Relaxed structures: amorphous Ti47Nb44Ta9 oxide

A learned potential made each cell by melting and quenching, and DFT then relaxed it at 0 K.

A cell of the glass, with its volume free (Nb13O68Ta3Ti14), relaxed in r2SCAN+rVV10:
98
Lattice="10.755 0 0 0 10.755 0 0 0 10.755" pbc="T T T"
Nb 0.884 5.402 0.077
Ti 0.28 10.175 0.064
O 7.668 5.266 0.74
O 6.206 9.978 0.659
O 9.148 10.632 0.79
Ti 8.537 3.715 0.894
O 3.258 0.379 1.014
Nb 2.223 2.131 0.982
O 1.489 3.849 1.12
O 3.94 8.5 1.278
O 7.885 2.017 1.509
O 0.088 6.261 1.545
O 0.445 9.769 1.936
Nb 4.632 10.359 1.906
O 5.465 1.253 2.41
O 0.073 1.61 2.356
O 9.512 4.08 2.438
Ti 9.486 0.159 2.579
O 2.861 2.256 2.834
O 8.487 7.062 2.884
Ti 9.819 5.913 3.045
O 5.835 8.666 3.066
O 7.617 10.585 3.115
O 6.57 3.765 3.346
O 2.309 7.877 3.326
Ta 6.934 1.81 3.427
O 4.668 6.224 3.636
Ti 0.691 8.754 3.552
O 3.851 10.006 3.563
Ti 10.428 2.788 3.662
O 9.537 9.296 3.666
Ta 7.601 8.612 3.776
O 1.33 4.216 3.859
O 8.904 1.786 3.965
Nb 4.048 8.073 3.95
O 0.158 6.869 4.225
Nb 2.687 2.948 4.547
Nb 5.819 5.03 4.575
O 6.838 6.859 4.717
O 9.842 4.535 4.793
O 1.166 9.958 4.76
O 0.807 1.902 4.929
O 4.351 3.818 5.03
O 6.126 1.563 5.064
Ti 0.987 5.448 5.378
O 7.398 9.024 5.581
O 3.127 1.457 5.679
O 2.556 6.259 5.716
O 7.276 4.472 5.777
O 4.161 8.374 5.776
O 1.865 3.845 6.221
Nb 1.143 0.438 6.267
O 8.852 6.621 6.303
Ti 8.934 4.733 6.355
Ti 4.937 1.596 6.529
O 5.403 6.057 6.507
Nb 7.033 7.362 6.638
O 10.155 10.71 6.753
O 0.056 5.513 6.99
O 0.635 8.153 7.034
O 5.136 10.704 7.073
Ti 3.692 6.177 7.158
O 2.421 10.207 7.265
Ti 4.008 9.316 7.503
O 5.965 2.646 7.648
O 9.33 3.39 7.619
O 8.551 8.416 7.749
O 0.878 1.859 7.78
Nb 10.19 7.234 7.839
Ti 2.255 3.265 7.895
O 5.965 8.363 7.851
O 3.638 2.043 8.109
O 3.537 4.67 8.136
Ti 9.193 10.099 8.214
O 7.51 5.971 8.303
O 3.289 7.573 8.263
Nb 10.213 2.731 9.051
O 7.467 10.439 9.088
O 1.127 3.904 9.198
O 9.551 0.914 9.283
Ta 5.045 2.829 9.316
O 10.268 9.219 9.354
O 4.343 9.505 9.437
O 10.74 6.433 9.515
Nb 6.332 9.033 9.817
O 8.233 2.766 9.932
O 5.674 4.481 9.917
Nb 6.776 6.043 9.996
O 5.261 7.185 10.135
O 6.002 1.557 10.25
O 7.65 7.82 10.325
Nb 3.268 8.024 10.383
Ti 7.816 1.07 10.501
O 1.74 9.059 10.462
O 0.941 1.158 10.632
O 3.497 2.762 10.57
O 10.05 4.009 10.605
O 2.556 6.254 10.667

A cell of the glass, with its volume free (Nb13O68Ta3Ti14), relaxed in r2SCAN+rVV10:
98
Lattice="10.6922 0 0 0 10.6922 0 0 0 10.6922" pbc="T T T"
O 2.945 4.429 0.302
O 5.295 5.735 0.406
O 10.255 0.029 0.474
Ti 8.368 3.351 0.825
Ti 6.941 9.437 0.784
Nb 5.54 2.023 0.946
O 1.489 8.698 0.925
O 5.898 0.193 0.995
O 6.888 7.526 1.116
O 9.583 7.049 1.193
Ti 0.571 1.298 1.459
O 2.093 2.493 1.51
O 9.995 2.69 1.763
Ti 4.295 5.283 1.77
O 4.598 3.372 1.936
O 2.979 6.607 1.878
Ti 1.257 6.99 1.883
O 7.251 2.283 2.208
O 8.378 4.746 2.188
Ti 8.053 6.586 2.173
O 8.201 9.651 2.18
O 0.522 5.321 2.328
O 4.213 1.176 2.842
O 1.098 0.388 2.949
O 5.689 5.817 2.958
Nb 3.099 2.768 3.32
Nb 10.359 4.023 3.327
O 6.096 9.682 3.438
O 0.921 7.679 3.622
O 3.537 4.541 3.676
O 9.244 0.851 3.786
O 1.102 2.996 3.799
O 8.402 7.27 3.79
O 3.244 9.046 3.818
Ti 4.517 10.345 3.874
Ti 7.385 2.684 3.999
Ta 7.95 10.102 4.002
Ti 0.115 0.199 4.472
O 8.93 3.426 4.475
O 6.075 3.731 4.538
O 9.705 9.348 4.705
Nb 5.153 5.563 4.757
O 7.049 1.069 4.915
O 10.401 5.464 4.861
Ti 9.983 7.405 4.904
O 3.359 6.492 5.025
O 5.685 7.411 5.032
O 3.278 2.228 5.126
Nb 2.398 8.007 5.148
O 4.745 0.047 5.61
O 1.53 9.902 5.744
O 7.25 9.453 5.839
O 0.266 1.315 5.975
O 1.952 4.197 6.134
O 6.809 5.577 6.128
O 0.775 7.341 6.115
O 4.521 4.54 6.412
O 8.879 7.312 6.399
Nb 6.995 7.626 6.373
Nb 0.499 5.217 6.672
Nb 6.168 0.644 6.765
Ti 3.308 3.197 6.759
O 3.546 8.462 6.782
O 10.414 3.569 7.123
Nb 1.302 0.411 7.199
O 5.509 2.344 7.224
Nb 6.36 4.217 7.445
O 7.872 0.698 7.716
O 2.535 1.652 7.821
O 8.004 3.613 7.933
O 1.829 5.992 7.909
O 5.997 7.776 7.92
O 5.248 10.382 8.124
O 10.087 5.618 8.343
O 10.622 0.107 8.463
Nb 4.148 8.877 8.46
O 3.165 3.91 8.648
Ti 9.725 3.69 8.827
O 5.913 5.286 8.776
O 2.396 9.66 8.828
Ti 8.883 0.494 9.199
O 3.866 7.092 9.338
Nb 2.616 5.706 9.523
O 10.434 8.377 9.459
O 0.742 3.253 9.601
O 7.93 6.976 9.57
O 9.023 2.161 9.928
Ta 9.722 6.674 9.966
Ti 6.066 6.963 9.953
O 7.952 9.945 10.074
Ta 2.479 2.689 10.155
O 5.457 8.702 10.202
Nb 0.908 9.692 10.233
O 4.263 1.907 10.272
O 9.15 4.682 10.435
O 1.067 6.285 10.507
O 1.727 0.852 10.556
O 6.738 3.071 10.638

A cell of the glass, with its volume free (Nb14O70Ta2Ti15), relaxed in r2SCAN+rVV10:
101
Lattice="10.8715 0 0 0 10.8715 0 0 0 10.8715" pbc="T T T"
O 9.538 2.828 0.132
Nb 5.28 2.02 0.177
O 2.42 3.915 0.161
O 5.391 8.36 0.292
O 0.151 5.251 0.411
O 8.39 5.023 0.546
O 3.053 9.974 0.509
Nb 0.343 3.352 0.725
O 5.586 0.347 0.85
O 9.011 7.672 1.021
O 6.203 3.5 1.092
Ti 2.374 5.692 1.06
Ti 8.187 3.365 1.362
Nb 4.569 9.513 1.565
O 4.008 2.13 1.707
O 4.102 5.456 1.72
O 1.152 2.035 1.838
O 7.979 1.524 1.882
O 6.665 6.625 2.054
O 1.479 6.884 2.148
Ti 7.866 8.074 2.392
O 9.939 3.396 2.52
O 6.462 9.443 2.504
Nb 5.696 5.157 2.619
O 1.462 4.473 2.658
O 3.981 8.157 2.691
O 8.908 9.759 2.728
Nb 7.587 0.11 2.968
O 7.578 4.236 3.091
O 3.931 10.617 3.151
Nb 4.197 1.9 3.544
Ti 0.884 2.672 3.522
O 9.961 5.805 3.552
O 4.929 3.54 3.696
Ta 1.012 6.119 3.795
O 5.953 1.067 3.877
Ti 9.126 4.194 4.036
O 10.71 1.244 4.118
O 8.009 7.598 4.135
O 1.818 8.162 4.185
Ti 3.442 9.076 4.209
O 5.34 5.941 4.327
O 2.401 2.076 4.403
O 7.914 0.273 4.932
O 0.425 4.098 4.981
O 2.474 5.683 5.075
O 8.932 2.664 5.167
O 10.816 7.302 5.181
O 2.234 10.314 5.201
Ti 9.025 6.861 5.386
Ti 9.733 0.81 5.532
O 4.166 7.961 5.49
O 9.924 9.806 5.517
Nb 0.747 9.073 5.642
O 4.333 1.482 5.757
O 8.65 5.035 5.795
Nb 6.174 0.673 5.912
Nb 4.218 5.875 5.862
O 5.182 9.973 5.976
Ti 2.604 1.046 6.291
O 4.15 4.102 6.539
O 6.609 2.578 6.59
O 0.504 0.766 6.658
Ti 0.986 4.372 6.802
Ti 8.57 3.344 6.901
O 8.383 7.472 6.937
O 5.954 5.675 7.078
O 0.543 5.993 7.232
O 1.14 8.504 7.289
O 9.029 1.494 7.392
O 3.529 6.889 7.444
Nb 4.314 8.762 7.407
O 6.968 0.095 7.521
O 2.112 2.504 7.522
O 3.211 10.715 7.49
O 10.439 3.431 7.565
Ti 5.691 3.889 7.595
O 5.92 8.045 7.913
Ti 7.61 6.298 8.097
O 7.513 4.216 8.177
Nb 0.006 1.479 8.437
O 2.184 4.896 8.446
Nb 1.655 6.992 8.692
O 9.237 5.758 8.826
Ti 7.875 0.578 9.04
O 2.876 8.62 8.954
O 4.912 9.957 9.054
O 1.265 0.161 9.166
O 4.723 3.618 9.229
Nb 2.791 3.344 9.273
O 9.678 0.649 9.554
Ta 2.998 10.493 9.559
O 7.439 7.137 9.721
O 0.185 7.357 9.666
Ti 6.339 8.736 9.688
O 6.802 1.807 9.846
O 0.882 2.636 9.773
O 3.641 1.486 9.927
O 7.593 9.955 10.025
O 2.572 6.515 10.376
Nb 9.443 6.332 10.601

A cell of the glass, with its volume free (Nb13O68Ta3Ti14), relaxed in r2SCAN+rVV10:
98
Lattice="10.4955 0 0 0 10.4955 0 0 0 10.4955" pbc="T T T"
Nb 7.805 1.328 0.075
Nb 0.567 1.921 0.058
O 6.924 3.315 0.076
Ti 4.938 3.676 0.542
O 3.14 4.263 0.577
O 4.165 0.613 0.687
O 5.563 5.415 0.674
O 1.657 6.228 0.655
O 2.457 8.71 0.674
O 9.125 2.454 0.941
O 7.282 7.527 0.942
Ti 8.518 4.373 1.019
Ti 8.744 8.597 1.136
O 0.627 0.371 1.179
O 6.586 0.928 1.326
O 0.063 8.043 1.523
Ta 1.435 4.651 1.833
O 5.193 9.168 1.811
Nb 5.374 6.984 1.86
O 1.281 2.61 2.02
O 10.1 4.722 2.021
O 4.823 2.742 2.191
O 7.576 5.087 2.347
O 3.625 7.242 2.407
Ta 1.793 8.034 2.351
Nb 4.986 0.398 2.558
O 8.279 9.438 2.635
O 3.112 0.562 2.974
Nb 1.054 0.961 3.014
O 5.197 5.274 3.226
O 1.343 6.3 3.187
O 2.665 4.342 3.404
O 6.28 7.375 3.498
O 9.773 0.912 3.597
O 1.359 9.366 3.602
O 6.582 0.712 3.834
Ti 4.46 3.667 3.791
Ta 7.054 5.396 4.163
Ti 8.336 10.391 4.205
O 8.679 6.684 4.433
O 4.541 9.623 4.395
O 4.493 1.882 4.618
O 6.218 3.648 4.631
O 8.589 4.184 4.746
O 1.662 1.407 4.779
Nb 2.21 5.759 4.917
O 9.503 9.112 5.003
Ti 3.221 0.564 5.148
O 3.816 6.802 5.167
Nb 5.23 8.04 5.268
Ti 6.304 1.816 5.46
O 1.336 7.353 5.52
O 7.108 8.963 5.614
O 8.074 1.332 5.685
O 3.523 4.257 5.718
O 0.862 4.802 5.737
O 6.571 6.429 5.784
Ti 0.652 8.999 5.863
Nb 8.429 7.507 6.041
O 2.411 9.742 6.232
Nb 9.574 4.257 6.263
O 5.666 0.524 6.611
O 10.33 2.496 6.631
O 3.116 1.569 6.997
O 5.595 3.027 6.962
O 8.966 5.849 7.012
O 5.052 8.451 7.042
O 0.246 0.004 7.185
O 9.983 8.133 7.173
Ti 9.018 1.575 7.416
Nb 3.656 3.43 7.409
O 8.274 3.373 7.572
Ti 6.4 9.694 7.588
O 8.279 10.205 7.634
Ti 2.034 0.218 7.971
O 1.858 3.72 8.078
O 7.388 7.83 8.188
O 3.776 5.193 8.421
Ti 6.562 3.344 8.521
O 6.385 5.224 8.543
Ti 9.608 9.365 8.605
O 1.428 6.672 8.72
O 3.33 9.695 8.742
O 7.186 1.564 8.78
O 9.722 1.389 9.241
O 0.909 9.437 9.201
O 4.741 3.022 9.281
O 1.904 1.463 9.394
Nb 2.198 5.091 9.377
O 5.921 9.896 9.351
Nb 6.832 6.671 9.553
O 9.601 7.852 9.788
Ti 0.918 7.815 10.092
O 8.355 5.564 10.198
O 5.084 7.575 10.281
Nb 4.331 9.492 10.294
O 0.786 3.892 10.407
O 8.555 9.996 10.414

A cell of the glass, with its volume free (Nb13O68Ta3Ti14), relaxed in r2SCAN+rVV10:
98
Lattice="11.1319 0 0 0 11.1319 0 0 0 11.1319" pbc="T T T"
O 5.232 2.753 0.274
Ti 11.066 3.534 0.327
O 1.865 7.876 0.353
Nb 6.789 10.218 0.858
O 0.132 1.159 1.019
O 8.858 0.215 1.194
O 1.466 4.149 1.267
Nb 5.991 3.99 1.513
O 10.999 9.377 1.975
O 7.729 3.653 2.095
O 10.35 3.83 2.138
Ti 1.186 8.083 2.056
O 7.437 9.072 2.164
O 5.303 5.547 2.314
O 5.918 10.991 2.293
Nb 10.299 11.025 2.448
O 0.444 6.543 2.506
O 4.964 3.202 3.002
Nb 1.031 4.752 2.985
O 2.439 8.531 3.289
O 0.719 0.422 3.517
O 2.736 5.437 3.541
Nb 9.022 3.779 3.582
O 9.026 10.554 3.699
O 1.699 3.028 3.804
Ti 4.431 4.913 3.843
Nb 6.728 9.953 3.833
O 9.335 2.014 4.118
O 8.516 5.619 4.182
O 6.801 0.878 4.364
O 3.834 1.109 4.389
O 10.717 4.623 4.377
O 7.294 8.18 4.438
O 4.948 9.557 4.39
Nb 2.003 1.401 4.508
O 6.964 3.618 4.625
Ti 5.43 2.145 4.746
Ti 3.265 9.064 4.808
O 5.456 6.076 5.019
Ti 8.589 0.64 5.275
O 4.243 3.692 5.306
O 9.876 7.866 5.34
Ti 7.189 5.203 5.46
Ti 10.075 6.048 5.646
O 0.859 6.387 5.638
O 2.098 10.306 5.572
O 7.562 10.22 5.721
O 3.44 7.851 6.139
Nb 8.188 8.36 6.088
O 8.904 4.125 6.186
O 10.268 11.053 6.159
O 1.377 1.569 6.282
O 5.502 2.121 6.583
O 8.272 6.469 6.559
O 8.104 1.557 6.686
Nb 4.92 6.836 6.876
O 6.28 8.042 6.869
Nb 0.752 10.711 6.9
O 3.487 5.347 7.074
Ti 1.659 5.783 7.101
Ti 4.559 3.573 7.219
O 1.121 4.099 7.214
O 6.154 5.099 7.154
O 10.52 5.957 7.615
Ta 8.787 2.974 7.707
O 8.877 9.178 7.83
O 10.471 2.491 8.03
O 0.522 9.211 7.959
Ti 1.381 2.545 8.055
O 3.178 2.749 8.077
O 1.303 0.545 8.523
O 1.721 6.717 8.76
O 5.107 6.666 8.829
O 8.342 4.528 8.854
O 5.577 3.661 8.963
O 4.796 0.647 9.228
O 7.673 2.032 9.168
Nb 9.668 6.031 9.242
O 3.042 9.23 9.163
Ta 6.525 5.485 9.253
O 7.943 6.823 9.495
Nb 9.622 9.495 9.467
O 9.951 0.338 9.66
Nb 1.496 8.273 9.675
Ti 5.85 2.009 9.847
O 10.479 7.74 9.835
O 0.982 2.548 10.063
Ti 3.994 10.462 10.127
O 0.409 9.86 10.422
Ta 0.914 0.611 10.531
O 10.645 5.042 10.498
O 8.181 9.527 10.539
Ti 8.679 1.267 10.676
O 2.663 0.177 11.083
O 6.853 0.836 11.054
O 9.387 2.805 11.073
O 6.363 5.124 11.05
O 5.226 9.574 11.101

A cell of the glass, with its volume free (Nb14O70Ta2Ti15), relaxed in r2SCAN+rVV10:
101
Lattice="10.7626 0 0 0 10.7626 0 0 0 10.7626" pbc="T T T"
O 5.381 1.161 0.297
O 3.855 7.305 0.393
O 0.727 2.935 0.469
O 1.456 7.88 0.516
O 9.475 7.955 0.548
O 7.752 6.145 0.663
O 1.541 0.018 0.874
O 8.809 3.045 0.853
Ti 0.353 9.437 0.964
O 10.41 5.25 1.072
O 2.263 5.539 1.079
O 7.883 0.711 1.343
Nb 5.139 2.769 1.332
O 5.727 9.515 1.465
O 3.362 2.707 1.703
O 4.565 4.853 1.691
Ti 2.673 7.369 1.943
Nb 9.219 6.635 2.056
Nb 10.163 3.553 2.275
O 9.924 9.659 2.443
O 1.557 8.778 2.641
O 10.13 1.639 2.677
Ti 2.932 4.308 2.737
Ti 8.723 0.165 2.848
O 1.191 3.926 2.768
O 6.105 3.051 2.911
O 4.048 8.228 3.022
O 4.547 0.723 3.098
O 8.932 4.883 3.076
O 7.898 7.404 3.144
O 10.547 7.106 3.3
Ta 5.358 9.715 3.33
O 2.914 6.105 3.401
O 7.168 10.1 3.673
O 3.836 3.415 4.204
O 1.926 1.786 4.409
O 10.322 3.398 4.417
Nb 0.568 8.682 4.363
O 5.382 5.572 4.526
O 5.855 8.102 4.532
Ti 0.089 1.525 4.57
O 0.7 10.456 4.571
O 9.055 0.696 4.665
Ta 3.707 1.382 4.75
Nb 4.164 7.039 4.748
Nb 5.784 3.725 4.812
O 7.662 3.386 4.895
Nb 7.781 7.83 5.035
O 2.3 7.986 5.018
O 9.354 8.865 4.984
Ti 9.008 4.46 5.077
O 4.33 10.211 5.091
O 5.276 2.096 5.635
O 8.478 6.238 5.775
O 3.165 5.899 6.062
Ti 8.525 10.474 6.211
O 10.605 1.678 6.379
O 7.317 9.089 6.406
O 4.349 8.01 6.546
O 0.604 8.61 6.525
O 3.219 0.883 6.696
O 7.455 1.093 6.801
O 6.15 4.366 6.782
O 0.538 6.123 6.821
O 9.507 4.086 6.909
Nb 2.096 7.178 6.923
Ti 4.128 9.78 6.951
O 1.769 3.311 7.569
O 9.595 10.28 7.636
Ti 10.714 2.852 7.695
Ti 9.816 5.81 7.864
O 2.577 9.212 7.852
Ti 0.576 9.905 7.911
Ti 6.414 1.35 8.173
Nb 3.025 2.119 8.241
O 4.88 2.606 8.241
O 5.251 10.557 8.19
O 1.219 0.866 8.441
Nb 6.334 4.434 8.605
O 9.508 7.416 8.647
O 7.862 5.59 8.777
O 2.494 6.864 8.81
O 7.388 2.763 9.089
O 0.002 4.858 9.107
O 5.122 5.827 9.068
O 10.016 2.19 9.24
O 7.273 0.34 9.556
O 0.764 9.231 9.579
O 2.766 4.302 9.802
Ti 2.538 8.388 9.81
O 6.768 8.528 9.904
O 2.824 1.686 10.004
Nb 8.132 7.28 10.025
O 3.886 9.633 10.148
Ti 0.974 1.238 10.381
Nb 8.582 1.578 10.479
O 5.499 3.892 10.496
Nb 5.647 10.105 10.46
Ti 1.027 4.636 10.641
Nb 4.048 5.391 10.647
O 10.047 0.274 10.759
